Relaxed crystal structures

Sr2RuMoO8 (I-4), relaxed in r2SCAN:
{"group": "I-4", "cell": {"a": 5.395, "c": 12.044}, "sites": [["Mo", "2a", 0, 0, 0], ["Ru", "2c", 0, 0.5, 0.25], ["Sr", "2b", 0, 0, 0.5], ["Sr", "2d", 0, 0.5, 0.75], ["O", "8g", 0.2399, 0.1352, 0.0805], ["O", "8g", 0.7637, 0.3607, 0.1689]]}

Sr2CrRuO8 (I-4m2), relaxed in r2SCAN:
{"group": "I-4m2", "cell": {"a": 7.607, "c": 6.644}, "sites": [["Cr", "2a", 0, 0, 0], ["Sr", "2b", 0, 0, 0.5], ["Sr", "2c", 0, 0.5, 0.25], ["Ru", "2d", 0, 0.5, 0.75], ["O", "8i", 0.1721, 0, 0.8504], ["O", "8i", 0.3196, 0, 0.4171]]}

NaSr3CrRu2ReO16 (P-4m2), relaxed in r2SCAN:
{"group": "P-4m2", "cell": {"a": 7.606, "c": 6.68}, "sites": [["Re", "1a", 0, 0, 0], ["Na", "1d", 0, 0, 0.5], ["Cr", "1c", 0.5, 0.5, 0.5], ["Sr", "1b", 0.5, 0.5, 0], ["Sr", "2g", 0, 0.5, 0.2679], ["Ru", "2g", 0, 0.5, 0.7604], ["O", "4j", 0.182, 0, 0.846], ["O", "4k", 0.3279, 0.5, 0.3516], ["O", "4j", 0.3145, 0, 0.3972], ["O", "4k", 0.1776, 0.5, 0.9337]]}

Rb3Sr5Ru4MoRe3O32 (P-4), relaxed in r2SCAN:
{"group": "P-4", "cell": {"a": 5.492, "c": 25.198}, "sites": [["Re", "1a", 0, 0, 0], ["Rb", "1c", 0.5, 0.5, 0], ["Re", "2g", 0, 0.5, 0.1428], ["Rb", "2g", 0, 0.5, 0.863], ["Ru", "2f", 0.5, 0.5, 0.2695], ["Sr", "2e", 0, 0, 0.2651], ["Ru", "2g", 0, 0.5, 0.6194], ["Sr", "2g", 0, 0.5, 0.383], ["Mo", "1b", 0, 0, 0.5], ["Sr", "1d", 0.5, 0.5, 0.5], ["O", "4h", 0.2381, 0.0959, 0.0395], ["O", "4h", 0.2326, 0.594, 0.1018], ["O", "4h", 0.1017, 0.2556, 0.1804], ["O", "4h", 0.6415, 0.2837, 0.2278], ["O", "4h", 0.739, 0.6508, 0.3046], ["O", "4h", 0.7332, 0.1464, 0.3434], ["O", "4h", 0.6378, 0.7717, 0.4205], ["O", "4h", 0.2383, 0.1321, 0.538]]}

TlSr2MnMoReO12 (C2/c), relaxed in r2SCAN:
{"group": "I2/a", "cell": {"a": 5.381, "b": 37.853, "c": 5.439, "beta": 89.27}, "sites": [["Re", "4e", 0.25, 0.051, 0], ["Tl", "4e", 0.75, 0.0458, 0.5], ["Mo", "4e", 0.25, 0.133, 0.5], ["Sr", "4e", 0.75, 0.1328, 0], ["Mn", "4e", 0.75, 0.2106, 0.5], ["Sr", "4e", 0.25, 0.2111, 0], ["O", "8f", 0.3486, 0.0239, 0.2328], ["O", "8f", 0.0036, 0.0764, 0.1106], ["O", "8f", 0.0151, 0.1064, 0.6328], ["O", "8f", 0.3797, 0.1574, 0.7477], ["O", "8f", 0.8737, 0.1868, 0.7212], ["O", "8f", 0.522, 0.2343, 0.6176]]}

TlSr2OsMo2O12 (C2/c), relaxed in r2SCAN:
{"group": "I2/a", "cell": {"a": 5.498, "b": 37.221, "c": 5.464, "beta": 89.61}, "sites": [["Os", "4e", 0.25, 0.0521, 0], ["Tl", "4e", 0.75, 0.0428, 0.5], ["Mo", "4e", 0.25, 0.1323, 0.5], ["Sr", "4e", 0.75, 0.1312, 0], ["Mo", "4e", 0.75, 0.2099, 0.5], ["Sr", "4e", 0.25, 0.2103, 0], ["O", "8f", 0.3514, 0.0248, 0.2367], ["O", "8f", -0.006, 0.0741, 0.1197], ["O", "8f", 0.0323, 0.1049, 0.6479], ["O", "8f", 0.3981, 0.1574, 0.7348], ["O", "8f", 0.8917, 0.184, 0.7328], ["O", "8f", 0.5184, 0.2363, 0.6388]]}

TlOsO4 (I41/a), relaxed in r2SCAN:
{"group": "I4_1/a", "origin": 2, "cell": {"a": 5.859, "c": 12.629}, "sites": [["Os", "4a", 0, 0.25, 0.125], ["Tl", "4b", 0, 0.25, 0.625], ["O", "16f", 0.13, 0.0313, 0.1966]]}

TlSr2Cr2OsO12 (C2/c), relaxed in r2SCAN:
{"group": "I2/a", "cell": {"a": 5.406, "b": 37.816, "c": 5.268, "beta": 90.25}, "sites": [["Os", "4e", 0.25, 0.0516, 0], ["Tl", "4e", 0.75, 0.0438, 0.5], ["Cr", "4e", 0.25, 0.1312, 0.5], ["Sr", "4e", 0.75, 0.1318, 0], ["Cr", "4e", 0.75, 0.2105, 0.5], ["Sr", "4e", 0.25, 0.2101, 0], ["O", "8f", 0.3411, 0.0246, 0.2512], ["O", "8f", 0.9855, 0.0736, 0.1044], ["O", "8f", 0.0331, 0.1065, 0.6247], ["O", "8f", 0.3705, 0.1552, 0.7324], ["O", "8f", 0.8606, 0.1864, 0.7351], ["O", "8f", 0.5194, 0.2344, 0.6092]]}

TlSr2MoReTcO12 (C2/c), relaxed in r2SCAN:
{"group": "I2/a", "cell": {"a": 5.46, "b": 37.429, "c": 5.51, "beta": 89.12}, "sites": [["Re", "4e", 0.25, 0.0507, 0], ["Tl", "4e", 0.75, 0.0454, 0.5], ["Mo", "4e", 0.25, 0.1324, 0.5], ["Sr", "4e", 0.75, 0.1319, 0], ["Tc", "4e", 0.75, 0.209, 0.5], ["Sr", "4e", 0.25, 0.2109, 0], ["O", "8f", 0.353, 0.0232, 0.2271], ["O", "8f", 0.0079, 0.0761, 0.1156], ["O", "8f", 0.0254, 0.1055, 0.6432], ["O", "8f", 0.3954, 0.1574, 0.7336], ["O", "8f", 0.8923, 0.1857, 0.7402], ["O", "8f", 0.511, 0.2344, 0.6356]]}

TlSr2MoReTcO12 (P2/c), relaxed in r2SCAN:
{"group": "P2/c", "cell": {"a": 5.475, "b": 37.479, "c": 5.493, "beta": 90.4}, "sites": [["Re", "2e", 0, 0.0448, 0.25], ["Tl", "2f", 0.5, 0.0468, 0.75], ["Re", "2f", 0.5, 0.1412, 0.25], ["Tl", "2e", 0, 0.1386, 0.75], ["Tc", "2f", 0.5, 0.2256, 0.75], ["Sr", "2e", 0, 0.2232, 0.25], ["Mo", "2e", 0, 0.3018, 0.75], ["Sr", "2f", 0.5, 0.3024, 0.25], ["Tc", "2e", 0, 0.3814, 0.25], ["Sr", "2f", 0.5, 0.3813, 0.75], ["Mo", "2f", 0.5, 0.4609, 0.25], ["Sr", "2e", 0, 0.4602, 0.75], ["O", "4g", 0.2351, 0.0183, 0.3601], ["O", "4g", 0.1067, 0.0716, 0.0177], ["O", "4g", 0.6012, 0.114, 0.0189], ["O", "4g", 0.7418, 0.1668, 0.3591], ["O", "4g", 0.7269, 0.1993, 0.8919], ["O", "4g", 0.6467, 0.2483, 0.5067], ["O", "4g", 0.1416, 0.2763, 0.5176], ["O", "4g", 0.2331, 0.3279, 0.8881], ["O", "4g", 0.2409, 0.3569, 0.3875], ["O", "4g", 0.1365, 0.4058, 0.0101], ["O", "4g", 0.6351, 0.4349, 0.0171], ["O", "4g", 0.7356, 0.4867, 0.3881]]}
